Relaxed structures: amorphous Al64Hf15Zr11Y10 oxide

A learned potential made each cell by melting and quenching, and DFT then relaxed it at 0 K.

A cell of the glass, with its volume free (Al24Hf6O62Y4Zr4), relaxed in r2SCAN+rVV10:
100
Lattice="10.5122 0 0 0 10.5122 0 0 0 10.5122" pbc="T T T"
O 8.005 2.924 0.027
O 7.445 8.127 0.253
O 2.187 3.341 0.355
O 0.07 1.486 0.5
O 4.551 2.027 0.496
O 5.34 4.618 0.674
Al 8.73 1.579 0.89
O 4.921 7.307 0.893
Al 9.34 7.797 0.967
Al 3.428 8.23 1.081
O 10.383 9.294 1.174
O 3.852 9.948 1.343
O 7.777 0.286 1.631
Zr 7.505 4.202 1.636
O 2.831 5.508 1.639
O 10.48 6.607 1.711
Al 6.523 7.834 1.753
Al 4.693 5.706 1.899
Al 2.181 3.874 2.075
Al 4.748 2.261 2.2
O 8.846 2.565 2.419
O 6.465 6.15 2.441
O 8.237 8.058 2.537
O 2.978 8.122 2.752
O 6.042 3.242 2.856
O 0.616 3.996 2.885
O 3.239 2.784 2.971
O 8.678 5.135 2.99
O 5.841 8.878 3.041
Y 0.907 9.802 3.141
Al 4.336 9.855 3.114
O 5.265 0.889 3.193
Al 10.43 5.64 3.214
Zr 7.559 10.194 3.434
O 4.268 5.597 3.635
O 0.876 1.426 3.682
Al 10.108 2.676 3.662
Al 2.914 6.729 3.828
Hf 7.848 6.748 4.053
O 9.477 10.082 4.054
O 1.335 6.196 4.152
O 2.965 10.24 4.167
Al 5.959 2.337 4.478
O 7.316 1.241 4.799
O 9.62 6.354 4.807
Hf 2.567 1.807 4.855
Al 5.214 5.26 5.058
O 0.931 8.74 5.131
O 7.887 8.597 5.214
O 6.275 6.621 5.332
O 9.488 2.954 5.384
O 6.236 3.879 5.403
O 3.273 7.389 5.408
O 4.496 2.038 5.511
Al 0.558 6.981 5.677
Al 9.65 9.272 5.695
O 1.574 3.163 5.81
Al 2.789 9.165 5.803
O 4.67 9.47 6.062
O 4.149 4.891 6.388
O 2.253 0.396 6.474
Hf 6.23 8.301 6.541
Hf 8.212 1.653 6.622
O 9.817 0.283 6.702
O 1.177 5.788 6.907
O 9.956 7.924 6.863
Zr 0.085 3.888 6.966
Al 5.29 3.528 7.052
O 6.438 2.148 7.332
Hf 3.194 6.398 7.321
O 7.035 10.115 7.318
Al 0.853 0.71 7.515
Y 4.813 0.667 7.452
O 2.432 8.351 7.462
O 9.082 5.328 7.881
O 4.988 7.314 7.867
O 8.988 2.894 7.969
O 4.01 2.646 8.127
Al 9.22 7.04 8.168
O 7.539 7.707 8.179
O 0.955 2.301 8.281
O 5.703 4.491 8.544
O 0.813 10.092 8.9
Al 2.292 9.163 8.96
O 3.007 5.44 9.13
O 3.362 10.509 9.148
Al 8.692 4.156 9.301
Hf 7.449 9.56 9.258
Y 6.165 6.329 9.519
Zr 4.08 3.754 9.726
O 5.813 10.412 9.697
O 8.825 0.304 9.755
O 10.44 4.251 9.824
O 9.921 7.432 9.752
Al 0.786 2.744 9.991
O 2.332 8.034 10.29
Al 10.407 10.363 10.329
O 7.923 5.373 10.447
Y 1.164 6.031 10.427
Al 4.374 0.386 10.487

A cell of the glass, with its volume free (Al24Hf5O60Y4Zr4), relaxed in r2SCAN+rVV10:
97
Lattice="10.4895 0 0 0 10.4895 0 0 0 10.4895" pbc="T T T"
O 5.061 5.201 0.002
O 8.505 7.679 0.101
O 9.511 1.095 0.15
O 0.245 3.855 0.244
O 3.816 10.362 0.232
O 2.02 7.835 0.443
Al 0.396 0.138 0.514
O 5.026 2.208 0.529
O 2.941 3.461 0.627
Hf 10.425 7.68 0.646
Y 6.368 7.079 0.715
O 1.791 1.17 0.932
Hf 6.541 0.915 1.026
Al 4.611 3.862 1.021
Al 3.495 8.656 0.958
O 7.617 5.432 1.649
O 7.673 2.711 1.683
Al 3.302 0.717 1.863
Zr 1.259 3.121 1.883
O 4.733 7.909 1.948
O 0.184 9.399 1.855
O 10.252 6.438 2.204
O 4.999 0.589 2.524
O 2.802 9.597 2.491
O 7.839 0.223 2.578
O 10.131 2.305 2.555
O 5.251 3.982 2.625
Al 7.029 4.108 2.749
O 7.487 7.89 2.86
Al 8.452 6.389 3.041
Al 8.579 1.754 3.163
O 2.708 1.886 3.237
Al 1.253 9.139 3.234
O 1.392 4.453 3.508
Al 0.675 6.135 3.834
Y 4.59 8.979 3.785
Al 7.698 9.372 3.764
Y 4.898 2.305 4.02
O 7.142 2.568 4.007
O 1.729 7.604 3.957
O 7.547 5.159 4.06
O 9.582 6.555 4.51
O 1.031 10.372 4.485
Al 2.218 1.135 4.823
O 6.288 9.866 4.783
O 9.083 1.343 4.872
O 9 9.142 4.922
Al 1.957 3.981 5.194
O 3.795 0.466 5.28
O 3.67 3.693 5.395
Al 10.003 10.466 5.452
O 4.163 7.873 5.62
Al 7.662 2.105 5.744
O 1.505 5.596 5.673
O 1.354 2.366 5.812
Al 7.631 5.299 5.804
O 7.333 7.161 5.919
Al 9.192 7.596 5.956
O 5.752 2.278 6.131
Zr 2.289 7.311 6.203
O 8.255 3.653 6.266
O 0.452 8.175 6.265
O 5.953 5.063 6.54
Hf 5.527 0.212 6.552
Al 4.861 3.698 6.702
O 7.458 0.697 6.885
O 9.075 5.838 6.966
Zr 5.646 7.15 7.024
O 0.05 0.204 7.138
Al 0.602 2.068 7.551
Al 9.292 4.063 7.614
O 5.7 9.076 7.732
O 3.821 6.344 7.771
O 9.059 8.435 7.786
O 0.606 4.017 7.86
Al 0.373 9.023 7.906
O 2.039 8.302 8.069
O 9.425 2.294 8.237
O 4.156 3.491 8.33
O 4.597 0.662 8.39
O 1.814 1.602 8.668
Y 8.483 0.194 8.766
Hf 8.548 6.698 8.804
O 6.569 6.777 8.83
Al 4.049 5.086 9.064
O 8.539 4.611 9.154
Al 2.728 7.321 9.334
Al 5.025 9.643 9.34
Al 0.864 4.86 9.404
O 0.061 6.452 9.481
Hf 3.45 1.822 9.598
O 2.445 5.564 9.596
O 0.139 9.451 9.673
O 7.258 1.785 9.775
O 4.278 8.077 9.851
O 6.514 9.776 10.332
Zr 8.758 2.987 10.398

A cell of the glass, with its volume free (Al24Hf6O62Y4Zr4), relaxed in r2SCAN+rVV10:
100
Lattice="10.4451 0 0 0 10.4451 0 0 0 10.4451" pbc="T T T"
Zr 8.503 5.562 0.048
O 10.049 6.968 0.331
O 4.379 2.773 0.369
O 1.83 3.973 0.424
O 4.731 7.276 0.511
O 9.47 1.135 0.621
O 6.634 1.71 0.635
O 4.389 0.025 0.716
O 6.565 4.928 0.714
O 0.936 9.156 0.891
Y 10.242 3.17 1.318
Y 2.972 5.636 1.466
Al 5.117 1.594 1.588
Hf 2.54 10.355 1.628
Hf 5.518 8.812 1.706
Al 0.292 7.721 1.94
O 8.821 4.828 2.001
O 0.969 1.188 2.241
O 8.731 9.729 2.343
O 3.467 1.544 2.434
Al 9.705 0.66 2.495
O 1.103 6.162 2.496
O 3.566 8.665 2.459
O 4.755 5.437 2.696
O 5.784 0.137 2.754
O 8.981 2.187 2.908
Zr 6.584 4.506 2.856
O 9.29 7.262 2.941
O 5.844 2.705 2.985
O 6.607 7.93 3.071
Al 8.192 8.533 3.418
O 1.029 8.687 3.43
Zr 9.753 5.545 3.845
Al 6.067 1.273 4.023
Y 2.066 1.922 3.978
O 0.37 3.746 4.013
Al 2.729 8.526 4.036
O 2.921 4.088 4.192
Al 4.151 5.344 4.363
O 10.443 0.627 4.503
O 8.11 4.216 4.481
O 2.867 10.282 4.463
O 3.266 6.921 4.71
O 7.527 1.22 4.926
Zr 9.265 2.389 4.93
O 5.73 4.876 4.916
Al 0.224 9.357 4.897
O 8.923 8.86 5.082
Al 1.635 4.291 5.391
O 5.128 1.151 5.522
O 0.703 5.846 5.627
O 8.774 6.307 5.638
Al 3.805 0.151 5.92
O 1.478 8.51 5.979
O 1.277 2.709 6.087
Al 2.208 6.781 6.162
O 6.528 7.026 6.182
Hf 7.121 4.958 6.406
Al 8.114 7.898 6.351
O 4.181 9.013 6.476
O 2.771 5.038 6.617
O 8.932 1.69 6.788
Hf 6.905 1.224 6.951
O 6.462 3.161 7.017
Al 5.577 8.178 7.036
O 2.498 0.426 7.12
O 9.146 4.233 7.113
Al 9.831 5.9 7.073
O 7.066 9.24 7.327
Al 1.7 1.917 7.573
Al 2.441 9.073 7.607
O 2.845 7.222 7.765
O 8.882 7.379 7.898
O 5.313 1.05 8.328
Al 9.228 2.752 8.274
O 0.595 5.9 8.362
O 2.673 3.025 8.544
O 0.275 1.703 8.576
Hf 2.519 5.072 8.619
O 6.979 5.188 8.643
O 5.4 7.474 8.586
O 0.917 8.903 8.619
O 7.802 1.782 8.875
Al 7.678 8.534 9.062
O 3.545 9.27 9.078
Y 6.027 3.162 9.409
O 4.304 5.271 9.424
Al 0.69 7.337 9.449
Al 3.786 7.542 9.406
O 8.853 9.771 9.485
Al 4.921 10.3 9.497
Hf 0.263 0.012 9.807
O 9.331 3.824 9.815
Al 5.896 6.198 9.831
O 2.269 6.782 10.112
O 6.489 9.626 10.136
O 7.379 7.236 10.246
Al 7.817 0.659 10.327
O 2.071 0.971 10.337
Al 2.763 2.587 10.291

A cell of the glass, with its volume free (Al25Hf6O62Y3Zr4), relaxed in r2SCAN+rVV10:
100
Lattice="10.4821 0 0 0 10.4821 0 0 0 10.4821" pbc="T T T"
O 8.38 2.755 0.103
Hf 4.562 10.415 0.27
O 0.616 3.944 0.439
Al 5.524 7.448 0.41
O 0.203 1.392 0.529
O 3.161 3.739 0.598
O 6.355 9.169 0.645
Al 4.698 4.503 0.651
O 8.81 10.333 0.745
Hf 1.985 2.237 0.784
Al 2.445 7.774 0.934
Al 8.522 6.675 0.994
O 5.701 3.047 1.131
O 4.111 8.392 1.163
Al 9.109 1.665 1.336
O 6.738 6.558 1.453
O 1.503 9.13 1.518
Al 0.666 5.079 1.75
O 1.911 6.358 1.839
O 4.244 0.563 2.119
O 9.529 5.627 2.101
O 4.706 5.18 2.348
O 7.61 1.334 2.386
O 9.023 7.955 2.432
Al 6.397 2.582 2.588
Zr 8.022 9.751 2.658
O 1.988 1.824 2.76
O 9.67 2.692 2.919
Al 6.277 5.805 3.077
O 7.103 4.11 3.229
O 1.289 4.392 3.24
O 9.748 10.379 3.442
Al 3.667 1.68 3.541
Zr 3.097 5.447 3.51
Y 0.689 8.59 3.454
Y 4.3 9.127 3.536
Al 0.797 2.747 3.705
Al 9.219 6.269 3.75
O 5.47 1.89 3.894
O 6.516 9.226 3.905
Al 8.527 3.464 4.099
O 5.202 6.96 4.063
O 7.569 6.55 4.207
O 2.681 7.658 4.153
O 3.387 3.371 4.272
O 3.413 0.353 4.703
O 0.024 6.931 4.715
O 9.411 4.762 4.812
Al 6.545 7.769 4.961
Al 9.988 0.303 5.143
O 0.331 1.895 5.246
Al 6.154 1.979 5.474
O 7.767 2.715 5.52
O 3.409 5.634 5.5
O 0.766 9.595 5.486
Al 3.225 7.318 5.923
O 8.548 10.264 5.891
O 4.315 8.747 6.014
O 5.484 3.408 6.272
Hf 3.537 3.802 6.311
O 1.319 4.161 6.263
Hf 10.404 5.668 6.41
O 5.627 0.789 6.633
O 6.826 8.181 6.681
Zr 3.59 0.126 6.751
Al 0.989 2.508 6.801
O 2.704 2.003 6.893
O 1.619 7.211 6.905
Al 7.192 3.794 7.019
O 9.189 7.287 7.133
Al 0.893 8.888 7.075
Al 8.503 9.14 7.199
O 6.48 5.419 7.432
O 8.837 4.575 7.529
O 4.076 7.006 7.68
Al 5.324 8.31 7.693
O 2.157 9.808 7.853
O 10.076 9.407 8.12
O 7.093 2.489 8.25
O 3.592 4.636 8.165
Al 6.366 0.78 8.254
O 0.15 2.348 8.277
O 0.571 5.356 8.507
Zr 7.982 6.406 8.489
O 4.837 9.817 8.529
O 7.553 9.967 8.516
Al 5.098 5.628 8.611
Hf 2.341 6.215 8.702
O 6.1 7.307 9.134
Hf 9.791 3.767 9.383
O 5.862 4.451 9.727
O 1.827 7.779 9.791
O 5.878 1.196 9.932
Al 6.648 2.861 10.044
Y 0.78 9.966 9.954
O 8.67 5.41 10.095
O 8.569 7.836 10.087
Al 7.818 9.41 10.147
O 2.761 0.698 10.222
O 4.169 6.184 10.284

A cell of the glass, with its volume free (Al24Hf5O62Y4Zr5), relaxed in r2SCAN+rVV10:
100
Lattice="10.4025 0 0 0 10.4025 0 0 0 10.4025" pbc="T T T"
Al 7.647 6.167 0.022
O 5.737 1.319 0.162
O 8.198 1.95 0.195
O 3.15 2.467 0.207
O 0.102 3.76 0.322
Hf 7.375 10.296 0.309
O 5.968 6.167 0.73
O 9.246 9.683 0.802
O 1.382 9.21 1.024
O 3.91 10.236 0.965
O 8.04 4.631 1.054
Zr 4.814 8.08 1.092
Zr 1.427 2.479 1.424
O 3.597 5.962 1.465
Zr 9.951 5.317 1.626
O 5.49 3.424 1.667
O 6.623 8.893 1.674
O 8.625 7.039 1.918
Zr 4.82 1.473 2.028
Zr 10.134 8.526 2.11
O 6.979 0.945 2.232
Al 5.254 5.213 2.203
O 0.881 6.768 2.191
Al 2.564 9.852 2.181
Y 8.058 2.828 2.35
O 10.169 1.983 2.526
O 2.642 1.222 2.606
O 1.368 4.323 2.717
O 3.714 8.644 2.763
Al 2.444 5.861 2.925
Al 7.307 7.758 2.901
O 5.596 7.081 3.045
O 9.278 4.469 3.52
O 3.951 4.846 3.548
O 1.119 9.438 3.528
O 8.322 9.24 3.609
O 6.546 4.664 3.695
Al 7.104 0.224 3.866
O 5.319 0.473 3.932
Al 0.48 4.11 4.317
O 2.581 7.081 4.277
Al 4.324 7.625 4.277
Y 10.333 0.829 4.355
Al 8.017 5.277 4.526
O 7.945 7.019 4.483
O 8.2 1.424 4.645
Al 5.16 4.926 4.793
Al 2.068 8.772 4.902
O 0.915 2.641 5.12
O 0.623 5.502 5.247
O 3.802 9.046 5.367
O 5.014 6.501 5.518
Al 8.233 8.455 5.499
Al 4.887 0.129 5.715
O 6.768 9.515 5.815
O 3.671 1.581 5.878
O 9.358 9.782 5.942
O 1.47 0.22 5.994
O 7.978 4.591 6.043
O 6.102 1.487 6.286
Al 1.994 1.905 6.336
O 4.938 4.187 6.38
O 1.256 8.235 6.385
Al 1.253 6.418 6.514
Hf 7.957 0.961 6.808
Al 4.832 2.518 6.784
Al 0.298 9.827 7.099
Al 4.555 5.742 7.242
O 2.852 6.205 7.197
O 8.303 7.768 7.159
O 9.971 1.089 7.65
O 4.819 9.967 7.569
Al 8.253 4.321 7.658
O 2.107 2.821 7.794
Y 3.248 8.343 7.788
O 0.221 6.433 7.929
O 5.226 7.202 7.94
Hf 6.583 8.598 8.04
O 7.786 2.629 8.058
O 9.891 4 8.236
O 4.637 2.356 8.51
Al 9.377 7.541 8.645
O 7.589 10.375 8.551
O 0.025 9.032 8.708
O 7.395 5.144 8.929
O 2.435 10.131 8.913
O 4.409 4.812 9.024
Al 3.106 3.439 9.067
Al 0.388 5.166 9.172
Hf 9.657 2.286 9.273
Hf 4.282 0.479 9.381
O 7.802 7.798 9.59
O 2.047 4.916 9.667
O 5.632 9.271 9.826
Y 6.279 3.44 9.88
O 3.457 7.629 9.899
Al 0.962 9.958 9.91
Al 3.423 5.909 10.087
O 9.723 6.274 10.145
O 0.657 1.241 10.321

A cell of the glass, with its volume free (Al24Hf6O62Y4Zr4), relaxed in r2SCAN+rVV10:
100
Lattice="10.5785 0 0 0 10.5785 0 0 0 10.5785" pbc="T T T"
Al 0.813 6.474 0.244
O 2.604 9.526 0.248
O 6.742 9.865 0.224
Al 4.977 2.858 0.346
O 0.02 0.205 0.403
Al 6.645 5.921 0.397
O 0.907 2.591 0.548
Al 2.144 3.856 0.456
Al 3.686 7.873 0.496
O 4.961 6.49 0.824
Al 3.255 0.356 0.973
O 6.274 1.924 1.045
O 6.211 4.351 1.208
O 1.564 5.25 1.249
O 3.725 3.759 1.254
Al 6.23 0.286 1.54
O 7.865 6.469 1.494
O 8.692 1.128 1.607
Hf 7.895 3.086 1.692
O 0.118 7.159 1.727
O 8.775 9.057 1.713
Al 4.709 5.078 1.93
O 4.623 10.306 1.909
Hf 0.208 1.428 2.131
O 3.368 7.994 2.246
O 2.211 0.899 2.274
O 9.866 3.194 2.561
Hf 9.065 7.245 2.834
Al 8.538 10.315 2.913
Y 1.91 6.544 3.074
O 6.882 0.351 3.213
Al 4.292 9.11 3.197
O 4.204 5.366 3.541
O 7.153 3.178 3.565
O 10.089 0.203 3.667
Al 2.989 1.125 3.844
Al 10.268 4.267 3.898
O 4.447 2.106 4.024
O 8.908 5.417 3.99
O 1.311 4.756 4.111
O 5.647 8.467 4.053
O 8.356 8.866 4.129
Al 6.18 1.687 4.32
O 0.14 7.591 4.398
O 3.445 10.1 4.391
O 1.735 2.112 4.53
Y 3.233 3.894 5.008
O 2.809 6.88 5.099
Al 6.894 9.245 5.2
O 9.825 3.306 5.331
Y 5.007 6.81 5.37
Zr 9.979 9.575 5.418
Hf 7.889 4.099 5.46
O 5.818 0.132 5.584
O 7.178 2.18 5.684
O 6.16 4.988 5.737
Al 1.304 7.413 5.743
Al 0.63 2.402 5.9
O 1.323 9.178 5.963
Al 4.201 10.193 6.039
O 8.212 10.213 6.24
O 6.86 7.831 6.288
O 0.173 0.778 6.444
O 4.437 3.274 6.785
O 1.679 3.537 6.808
O 4.175 8.621 6.777
O 3.078 0.623 6.896
O 9.725 8.067 7.094
O 8.471 5.604 7.231
O 1.395 6.497 7.337
Al 1.527 10.447 7.253
Zr 7.341 1.075 7.371
Al 8.09 7.368 7.433
O 4.429 6.045 7.551
O 7.526 3.281 7.758
Zr 5.723 4.475 7.787
Al 1.016 4.714 8.103
Zr 3.353 7.539 8.213
O 5.869 0.166 8.298
Y 3.273 2.319 8.345
O 10.164 3.597 8.292
O 1.647 8.95 8.347
Al 0.264 7.584 8.381
Al 8.54 4.479 8.743
O 1.233 0.828 8.84
O 7.668 8.431 8.923
O 8.742 0.749 9.04
Al 6.108 9.292 9.241
O 5.032 3.433 9.309
O 2.178 4.083 9.297
O 7.071 5.48 9.343
O 0.005 5.986 9.3
Hf 10.192 2.083 9.61
O 4.664 8.359 9.593
O 10.391 8.546 9.847
Al 1.161 9.841 9.898
O 2.391 7.065 10.11
O 8.741 3.458 10.377
Hf 8.786 9.675 10.389
O 3.784 1.561 10.466
